Relaxed surfaces of CdMg4Te5 (I-4)

Miller indices refer to the conventional cell with roughly a = 10.2 Å, c = 6.4 Å. A slab's termination, or an adsorbate's site, needn't be the most stable one. Unless it was free, the lattice is the bulk crystal's, which may come from another functional.

A (210) slab (5 Cd, 20 Mg and 25 Te atoms), relaxed in r2SCAN+rVV10:
50
Lattice="6.4546 0 0 0 22.8196 0 0 0 23.5654" pbc="T T F"
Te 4.862 0 6.987
Te 4.91 4.537 7.031
Te 4.899 9.153 7.023
Te 4.871 13.693 7.054
Te 4.881 18.257 7.054
Mg 3.565 2.277 7.722
Mg 3.563 11.412 7.736
Mg 3.573 15.977 7.741
Mg 3.573 20.54 7.721
Cd 3.603 6.843 7.785
Cd 6.266 0.001 9.418
Mg 6.306 4.553 9.419
Mg 6.316 9.136 9.4
Mg 6.309 13.686 9.412
Mg 6.314 18.263 9.416
Te 1.498 2.296 9.516
Te 1.45 6.843 9.546
Te 1.48 11.412 9.517
Te 1.461 15.973 9.49
Te 1.499 20.526 9.514
Te 4.725 9.124 11.737
Te 4.725 0.004 11.829
Mg 3.106 2.291 11.786
Te 4.752 4.564 11.783
Mg 3.106 6.836 11.779
Mg 3.102 11.408 11.78
Te 4.777 13.658 11.783
Cd 3.123 15.974 11.783
Te 4.777 18.29 11.782
Mg 3.102 20.54 11.786
Te 1.45 2.285 14.02
Te 1.498 6.832 14.049
Te 1.48 20.536 14.048
Mg 6.306 4.575 14.147
Cd 6.266 9.126 14.148
Te 1.499 11.421 14.051
Mg 6.314 13.684 14.15
Te 1.461 15.975 14.075
Mg 6.309 18.261 14.153
Mg 6.316 22.812 14.166
Cd 3.603 2.285 15.78
Mg 3.565 6.851 15.844
Mg 3.573 11.407 15.845
Mg 3.573 15.97 15.824
Mg 3.563 20.535 15.829
Te 4.91 4.591 16.534
Te 4.881 13.691 16.511
Te 4.871 18.255 16.512
Te 4.899 22.795 16.543
Te 4.862 9.128 16.579

A (132) slab (5 Cd, 20 Mg and 25 Te atoms), relaxed in r2SCAN+rVV10 with the first 10 atoms held:
50
Lattice="7.905 0 0 -2.6346 18.6324 0 0 0 23.5692" pbc="T T F"
Te 6.572 0.945 11.815
Mg 6.582 3.729 11.779
Te 1.3 4.668 11.754
Mg 1.315 7.454 11.792
Te 3.951 8.348 11.783
Cd 3.953 11.179 11.785
Te -1.283 12.124 11.787
Mg -1.31 14.91 11.784
Te 1.318 15.838 11.785
Mg 1.319 18.625 11.784
Te 6.685 0.866 6.988
Te 1.435 4.543 7.043
Te 4.098 8.31 7.043
Te -1.214 12.036 7.054
Te 1.433 15.759 7.058
Mg 6.938 3.47 7.736
Mg -0.954 14.653 7.734
Mg 1.68 18.378 7.723
Cd 1.703 7.18 7.799
Mg 4.311 10.929 7.751
Cd 7.844 0.045 9.409
Mg 2.604 3.744 9.421
Mg 5.235 7.47 9.418
Mg -0.043 11.21 9.414
Mg 2.599 14.94 9.428
Te 2.638 0.954 9.525
Te 5.243 4.673 9.522
Te 2.588 12.143 9.497
Te 5.245 15.833 9.525
Te -0.047 8.421 9.567
Te 2.605 0.928 14.038
Te 5.271 4.685 14.045
Te 5.226 15.871 14.006
Mg 5.241 7.478 14.146
Te -0.02 8.392 14.052
Mg -0.04 11.188 14.146
Te 2.585 12.148 14.07
Mg 2.595 14.941 14.145
Mg 7.87 0.03 14.159
Cd 2.574 3.773 14.163
Mg 6.948 3.473 15.845
Mg 1.68 7.195 15.841
Mg 4.301 10.923 15.814
Cd -0.93 14.632 15.775
Mg 1.677 18.389 15.833
Te 6.698 0.857 16.521
Te 4.066 8.306 16.505
Te -1.206 11.994 16.523
Te 1.463 15.767 16.532
Te 1.414 4.591 16.582

A (310) slab (8 Cd, 32 Mg and 40 Te atoms), relaxed in r2SCAN+rVV10 with the first 30 atoms held:
80
Lattice="12.9092 0 0 3.2273 16.1359 0 0 0 27.2887" pbc="T T F"
Te 4.818 13.236 11.415
Te 11.273 13.236 11.415
Mg 3.223 10.972 11.715
Mg 9.677 10.972 11.715
Te 4.864 8.742 12.027
Te 11.318 8.742 12.027
Cd 3.227 6.454 12.354
Cd 9.682 6.454 12.354
Te 4.864 4.167 12.681
Te 11.318 4.167 12.681
Mg 3.223 1.937 12.993
Mg 9.677 1.937 12.993
Te 8.045 15.809 13.294
Te 14.5 15.809 13.294
Mg 6.459 13.548 13.644
Mg 12.914 13.548 13.644
Te 8.068 11.295 13.968
Te 14.523 11.295 13.968
Mg 6.459 9.042 14.291
Mg 12.914 9.042 14.291
Te 1.591 6.781 14.642
Te 8.045 6.781 14.642
Mg 6.45 4.517 14.942
Mg 12.905 4.517 14.942
Te 1.637 2.287 15.254
Te 8.091 2.287 15.254
Cd 0 0 15.581
Cd 6.455 0 15.581
Te 4.864 13.848 15.909
Te 11.318 13.848 15.909
Te 12.061 8.125 7.23
Te 4.648 7.976 7.384
Mg 1.963 8.337 7.777
Te 11.511 3.589 7.992
Te 5.13 3.402 8.068
Mg 10.504 6.099 8.315
Mg 3.821 5.68 8.527
Te 8.26 15.143 8.619
Te 14.748 15.282 8.582
Mg 10.157 1.477 9.012
Mg 3.717 1.327 9.073
Te 8.262 10.547 9.341
Te 14.681 10.732 9.362
Mg 6.353 8.545 9.621
Cd 13.34 13.177 9.581
Cd 6.991 12.934 9.665
Mg 12.727 8.79 9.771
Te 8.165 6.264 9.929
Te 1.564 6.278 10.077
Mg 12.901 3.939 10.339
Mg 6.575 3.956 10.367
Te 8.065 1.618 10.78
Te 1.587 1.664 10.768
Mg 3.223 15.5 10.993
Mg 9.64 15.484 10.984
Mg 3.206 11.635 16.294
Mg 9.631 11.627 16.298
Te 4.812 9.339 16.485
Te 11.233 9.317 16.478
Mg 3.356 6.997 16.921
Mg 9.676 7.029 16.957
Te 11.292 4.709 17.196
Te 4.955 4.686 17.334
Mg 9.485 2.245 17.52
Mg 3.14 2.409 17.671
Mg 6.953 14.132 17.691
Mg 13.293 14.032 17.77
Te 11.397 0.269 17.952
Te 4.995 0.356 17.991
Cd 6.975 9.54 18.228
Cd 13.421 9.606 18.159
Te 8.256 11.946 18.667
Te 14.745 11.966 18.686
Mg 13.536 5.285 18.774
Mg 7.257 4.902 18.982
Te 8.313 7.393 19.32
Te 1.956 7.546 19.256
Mg 11.656 2.662 19.502
Te 1.437 2.981 19.912
Te 8.847 2.898 20.069

A (310) slab (8 Cd, 32 Mg and 40 Te atoms), relaxed in r2SCAN+rVV10:
80
Lattice="6.4546 0 0 0 32.2717 0 0 0 27.2887" pbc="T T F"
Te 1.835 29.922 7.359
Te 4.671 14.102 7.464
Te 4.931 9.41 7.871
Te 1.719 25.36 7.876
Cd 5.787 30.855 7.996
Mg 3.662 11.802 8.353
Mg 0.517 27.706 8.373
Te 1.68 20.898 8.544
Te 4.979 4.947 8.61
Mg 3.646 7.331 8.991
Mg 0.398 23.221 8.962
Te 1.74 16.396 9.225
Mg 0.385 18.686 9.531
Mg 6.37 14.323 9.574
Te 4.604 0.43 9.697
Mg 3.517 3.013 9.691
Mg 3.017 30.399 9.837
Te 1.548 12.038 10.124
Te 4.804 28.161 10.086
Cd 3.165 25.777 10.241
Cd 6.36 9.763 10.258
Te 4.773 23.509 10.737
Te 1.57 7.458 10.77
Mg 3.137 21.195 10.859
Mg 6.358 5.26 11.01
Te 4.718 18.953 11.291
Te 1.452 2.93 11.45
Mg 3.11 16.605 11.575
Mg 6.381 0.644 11.88
Te 4.826 14.474 11.984
Te 1.479 30.61 12.117
Mg 3.154 12.272 12.389
Mg 6.313 28.369 12.452
Te 4.781 10.004 12.633
Te 1.515 26.137 12.58
Mg 6.396 23.842 12.976
Mg 3.148 7.797 13.062
Te 1.553 21.591 13.18
Te 4.827 5.547 13.335
Cd 6.363 19.25 13.546
Cd 3.136 3.34 13.742
Te 1.6 17.043 13.954
Te 4.78 0.999 14.109
Mg 6.375 14.793 14.227
Mg 3.168 31.02 14.313
Te 1.554 12.586 14.655
Te 4.742 28.725 14.709
Mg 3.085 26.493 14.837
Mg 6.381 10.318 14.899
Te 4.706 24.252 15.171
Te 1.599 8.116 15.305
Mg 3.154 21.947 15.409
Mg 6.337 5.985 15.714
Te 4.679 19.66 15.838
Te 1.491 3.637 15.998
Mg 3.131 17.33 16.278
Mg 6.364 1.395 16.43
Te 4.797 15.132 16.519
Te 1.546 31.353 16.552
Cd 3.133 12.827 17.031
Cd 6.393 29.085 17.047
Te 4.775 10.552 17.165
Te 1.577 26.701 17.203
Mg 6.244 24.463 17.452
Mg 0.29 19.577 17.597
Te 1.376 22.16 17.591
Mg 3.142 8.267 17.714
Mg 3.613 3.904 17.757
Te 4.968 6.194 18.063
Mg 0.418 15.259 18.298
Mg 3.625 31.641 18.327
Te 4.907 1.692 18.745
Te 1.752 17.643 18.679
Mg 0.435 10.788 18.935
Mg 3.744 27.156 18.916
Cd 2.559 24.007 19.293
Te 1.704 13.18 19.418
Te 4.946 29.502 19.413
Te 1.444 8.489 19.825
Te 5.062 24.94 19.93

A (310) slab (8 Cd, 32 Mg and 40 Te atoms), relaxed in r2SCAN+rVV10:
80
Lattice="6.4546 0 0 0 32.2717 0 0 0 27.2887" pbc="T T F"
Te 4.741 14.05 7.386
Te 1.826 29.91 7.379
Te 4.956 9.394 7.875
Te 1.693 25.369 7.869
Cd 5.929 31.021 8.131
Mg 3.689 11.802 8.32
Mg 0.485 27.703 8.385
Te 1.653 20.902 8.516
Te 5.001 4.956 8.631
Mg 0.374 23.217 8.948
Mg 3.659 7.344 9.016
Te 1.739 16.406 9.189
Mg 6.387 14.308 9.517
Mg 0.368 18.673 9.504
Mg 3.506 3.078 9.741
Te 4.548 0.455 9.761
Mg 3.018 30.381 9.857
Te 1.581 12.036 10.108
Te 4.785 28.16 10.088
Cd 3.136 25.771 10.237
Cd 6.379 9.777 10.259
Te 4.75 23.511 10.726
Te 1.587 7.462 10.797
Mg 3.117 21.187 10.825
Mg 6.362 5.282 11.042
Te 4.7 18.954 11.262
Te 1.441 2.937 11.489
Mg 3.105 16.587 11.534
Mg 6.365 0.661 11.929
Te 4.844 14.474 11.944
Te 1.454 30.614 12.12
Mg 3.179 12.27 12.376
Mg 6.291 28.369 12.457
Te 4.807 10.004 12.644
Te 1.49 26.136 12.579
Mg 6.371 23.837 12.964
Mg 3.156 7.815 13.094
Te 1.529 21.589 13.145
Te 4.83 5.553 13.364
Cd 6.356 19.226 13.504
Cd 3.128 3.364 13.784
Te 1.603 17.038 13.925
Te 4.756 1.001 14.144
Mg 6.383 14.775 14.194
Mg 3.144 31.025 14.324
Te 1.58 12.587 14.645
Te 4.717 28.726 14.71
Mg 3.064 26.493 14.832
Mg 6.406 10.32 14.912
Te 4.682 24.248 15.169
Te 1.617 8.116 15.345
Mg 3.138 21.929 15.36
Mg 6.333 6.004 15.755
Te 4.669 19.653 15.8
Te 1.473 3.636 16.027
Mg 3.134 17.308 16.246
Mg 6.344 1.403 16.464
Te 4.814 15.128 16.492
Te 1.523 31.351 16.563
Cd 3.152 12.813 17.029
Cd 6.364 29.091 17.052
Te 4.809 10.554 17.18
Te 1.557 26.702 17.2
Mg 6.245 24.481 17.431
Mg 0.279 19.513 17.548
Te 1.32 22.135 17.527
Mg 3.595 3.918 17.784
Mg 3.16 8.283 17.771
Te 4.966 6.184 18.1
Mg 0.432 15.246 18.273
Mg 3.601 31.645 18.341
Te 1.774 17.634 18.658
Te 4.88 1.689 18.772
Mg 3.712 27.159 18.904
Mg 0.461 10.788 18.969
Cd 2.701 23.841 19.158
Te 1.729 13.196 19.413
Te 4.92 29.493 19.42
Te 1.513 8.54 19.902
Te 5.054 24.952 19.909

A (110) slab (4 Cd, 16 Mg and 20 Te atoms), relaxed in r2SCAN+rVV10 with the first 18 atoms held:
40
Lattice="7.905 0 0 2.6346 11.7844 0 0 0 28.8124" pbc="T T F"
Mg 1.324 0.587 11.529
Mg 6.594 6.479 11.529
Te 3.952 0 12.247
Te 1.317 5.892 12.247
Mg 5.267 2.35 12.965
Mg 2.632 8.243 12.965
Te 7.904 1.792 13.662
Te 5.268 7.684 13.662
Mg 1.319 4.13 14.406
Mg 6.589 10.022 14.406
Te 3.937 3.503 15.124
Te 9.206 9.395 15.124
Cd 0 0 15.855
Cd 5.27 5.892 15.855
Te 7.939 5.293 16.585
Te 5.304 11.185 16.585
Mg 3.947 1.77 17.303
Mg 9.217 7.663 17.303
Te 5.237 0.809 7.717
Te 2.936 5.857 7.659
Mg 3.917 3.22 8.04
Cd 4.069 8.008 9.11
Cd 6.791 2.471 9.202
Te 1.571 2.198 9.317
Te 6.805 8.109 9.274
Mg 7.774 10.644 9.92
Mg 2.375 4.761 10.08
Te 2.6 9.959 10.688
Te 5.191 4.144 10.831
Te 6.501 0.993 18.095
Te 3.996 7.078 18.175
Mg 5.316 9.53 18.895
Mg 8.572 5.138 19.303
Te 2.718 3.17 19.4
Te 7.84 8.311 19.618
Mg 9.499 10.466 19.626
Mg 4.832 4.855 19.714
Mg 0.41 1.755 20.151
Te 3.912 10.948 20.894
Te 6.959 4.074 21.193

A (210) slab (8 Cd, 32 Mg and 40 Te atoms), relaxed in r2SCAN+rVV10 with the first 20 atoms held:
80
Lattice="6.4546 0 0 0 22.8196 0 0 0 30.4113" pbc="T T F"
Te 1.591 2.282 14.036
Mg 6.45 4.566 14.059
Te 1.637 6.817 14.065
Cd 0 9.128 14.065
Te 1.637 11.439 14.064
Mg 6.45 13.69 14.071
Te 1.591 15.974 14.093
Mg 0.005 18.262 14.066
Te 1.614 20.538 14.065
Mg 0.005 22.813 14.063
Cd 3.227 2.282 16.347
Te 4.864 4.593 16.346
Mg 3.232 11.416 16.348
Te 4.841 13.692 16.347
Mg 3.232 15.968 16.345
Te 4.818 18.255 16.318
Mg 3.223 20.539 16.34
Te 4.864 22.791 16.347
Mg 3.223 6.844 16.353
Te 4.818 9.128 16.375
Te 4.992 0.001 6.965
Te 5.046 4.54 7.016
Te 5.031 9.15 7.016
Te 5.008 13.691 7.038
Te 5.01 18.258 7.034
Mg 3.705 2.279 7.726
Mg 3.7 11.414 7.743
Mg 3.709 15.976 7.742
Mg 3.707 20.542 7.725
Cd 3.74 6.84 7.801
Cd 6.412 0 9.381
Mg 0.006 4.553 9.389
Mg 0.005 9.137 9.384
Mg 0.001 13.687 9.389
Mg 6.454 18.263 9.388
Te 1.644 2.293 9.534
Te 1.625 11.412 9.539
Te 1.603 15.975 9.502
Te 1.64 20.524 9.531
Te 1.597 6.846 9.573
Te 4.884 4.564 11.737
Te 4.862 9.127 11.713
Te 4.902 13.664 11.745
Te 4.901 18.285 11.744
Te 4.85 0 11.777
Mg 3.256 2.292 11.813
Mg 3.26 6.839 11.812
Mg 3.252 11.408 11.809
Cd 3.255 15.975 11.812
Mg 3.242 20.535 11.814
Mg 0.025 0.002 18.602
Mg 0.033 4.57 18.599
Mg 0.029 9.117 18.598
Te 1.623 11.41 18.634
Mg 0.015 13.695 18.597
Cd 0.027 18.255 18.599
Te 1.635 2.283 18.698
Te 1.657 6.846 18.674
Te 1.674 15.944 18.667
Te 1.674 20.565 18.667
Te 4.824 4.563 20.838
Te 4.853 -0.002 20.872
Te 4.871 9.116 20.877
Te 4.867 13.706 20.88
Te 4.83 18.255 20.909
Mg 3.232 2.272 21.027
Mg 3.233 6.857 21.022
Cd 3.185 11.41 21.03
Mg 3.227 15.966 21.023
Mg 3.228 20.542 21.022
Cd 0.512 4.57 22.61
Mg 0.478 9.131 22.685
Mg 0.48 13.687 22.686
Mg 0.481 18.254 22.67
Mg 0.473 22.816 22.668
Te 1.803 2.26 23.395
Te 1.819 6.869 23.396
Te 1.765 11.409 23.446
Te 1.783 15.971 23.377
Te 1.78 20.538 23.374

A (132) slab (8 Cd, 32 Mg and 40 Te atoms), relaxed in r2SCAN+rVV10 with the first 22 atoms held:
80
Lattice="7.905 0 0 -2.6346 18.6324 0 0 0 30.4152" pbc="T T F"
Te 6.572 0.945 11.815
Te 5.253 15.848 14.036
Mg 7.902 0.001 14.074
Te 2.634 0.895 14.065
Cd 2.635 3.727 14.067
Te 5.305 4.671 14.069
Mg 5.277 7.457 14.066
Te 0 8.385 14.067
Mg 0.002 11.172 14.066
Te 2.62 12.125 14.097
Mg 2.63 14.908 14.061
Mg 3.959 0.004 16.348
Te 6.588 0.932 16.349
Mg 6.589 3.719 16.348
Mg 1.313 7.455 16.343
Te 3.935 8.395 16.318
Te -1.318 12.075 16.347
Cd -1.317 14.906 16.349
Te 1.302 4.672 16.379
Mg 3.95 11.181 16.356
Te 1.352 15.851 16.351
Te 2.618 0.942 18.6
Te 6.699 0.849 6.991
Te 1.456 4.531 7.02
Te 4.117 8.298 7.018
Te -1.198 12.03 7.032
Te 1.445 15.749 7.036
Mg 6.965 3.454 7.74
Mg 4.332 10.915 7.742
Mg -0.939 14.644 7.735
Mg 1.693 18.362 7.73
Cd 1.725 7.166 7.794
Cd 7.852 0.035 9.416
Mg 2.637 3.724 9.389
Mg 5.267 7.452 9.384
Mg -0.014 11.19 9.38
Mg 2.624 14.917 9.393
Te 2.651 0.935 9.54
Te 5.272 4.657 9.531
Te 2.617 12.122 9.506
Te 5.265 15.821 9.542
Te -0.016 8.402 9.576
Te 1.333 4.65 11.717
Te 3.982 8.329 11.745
Te -1.256 12.103 11.75
Te 1.344 15.814 11.747
Mg 6.602 3.733 11.807
Mg 1.335 7.443 11.822
Cd 3.972 11.166 11.814
Mg -1.296 14.896 11.809
Mg 1.32 18.608 11.81
Mg 2.655 3.732 18.607
Cd 5.29 7.446 18.603
Mg 0.026 11.173 18.602
Mg 2.653 14.886 18.604
Mg 5.266 18.616 18.599
Te 5.303 4.608 18.667
Te 0.064 8.378 18.671
Te 2.665 12.092 18.669
Te 5.283 15.827 18.698
Te -1.333 12.126 20.841
Te 6.603 0.941 20.878
Te 1.327 4.652 20.884
Te 3.934 8.404 20.911
Te 1.312 15.823 20.868
Cd 3.901 0.037 21
Mg 6.591 3.731 21.024
Mg 1.31 7.446 21.027
Mg 3.943 11.197 21.027
Mg -1.323 14.915 21.038
Cd 0.409 10.893 22.626
Mg 3.023 3.453 22.681
Mg 5.645 7.183 22.669
Mg 3.013 14.657 22.676
Mg -2.259 18.364 22.685
Te 2.747 0.849 23.424
Te 5.404 4.567 23.373
Te 0.134 8.259 23.394
Te 2.795 12.038 23.399
Te 5.398 15.752 23.39
